Relaxed crystal structures

Sc4Te2Se (R-3m), relaxed in r2SCAN:
{"group": "R-3m", "cell": {"a": 3.886, "c": 39.295}, "sites": [["Sc", "6c", 0, 0, 0.1358], ["Sc", "6c", 0, 0, 0.2951], ["Se", "3a", 0, 0, 0], ["Te", "6c", 0, 0, 0.4197]]}

Sc4Te2Se (R-3m), relaxed in PBEsol:
{"group": "R-3m", "cell": {"a": 3.82, "c": 38.96}, "sites": [["Sc", "6c", 0, 0, 0.136], ["Sc", "6c", 0, 0, 0.2947], ["Se", "3a", 0, 0, 0], ["Te", "6c", 0, 0, 0.4201]]}

Y4TeS2 (R-3m), relaxed in r2SCAN:
{"group": "R-3m", "cell": {"a": 3.98, "c": 39.323}, "sites": [["Y", "6c", 0, 0, 0.1293], ["Y", "6c", 0, 0, 0.2802], ["Te", "3a", 0, 0, 0], ["S", "6c", 0, 0, 0.4233]]}

Sc4TeS2 (R-3m), relaxed in r2SCAN:
{"group": "R-3m", "cell": {"a": 3.745, "c": 36.553}, "sites": [["Sc", "6c", 0, 0, 0.1307], ["Sc", "6c", 0, 0, 0.2784], ["Te", "3a", 0, 0, 0], ["S", "6c", 0, 0, 0.4253]]}

Y4SeS2 (R-3m), relaxed in r2SCAN:
{"group": "R-3m", "cell": {"a": 3.909, "c": 38.43}, "sites": [["Y", "6c", 0, 0, 0.1285], ["Y", "6c", 0, 0, 0.2853], ["Se", "3a", 0, 0, 0], ["S", "6c", 0, 0, 0.4204]]}

La4SeS2 (R-3m), relaxed in r2SCAN:
{"group": "R-3m", "cell": {"a": 4.178, "c": 40.889}, "sites": [["La", "6c", 0, 0, 0.1266], ["La", "6c", 0, 0, 0.2872], ["Se", "3a", 0, 0, 0], ["S", "6c", 0, 0, 0.4198]]}
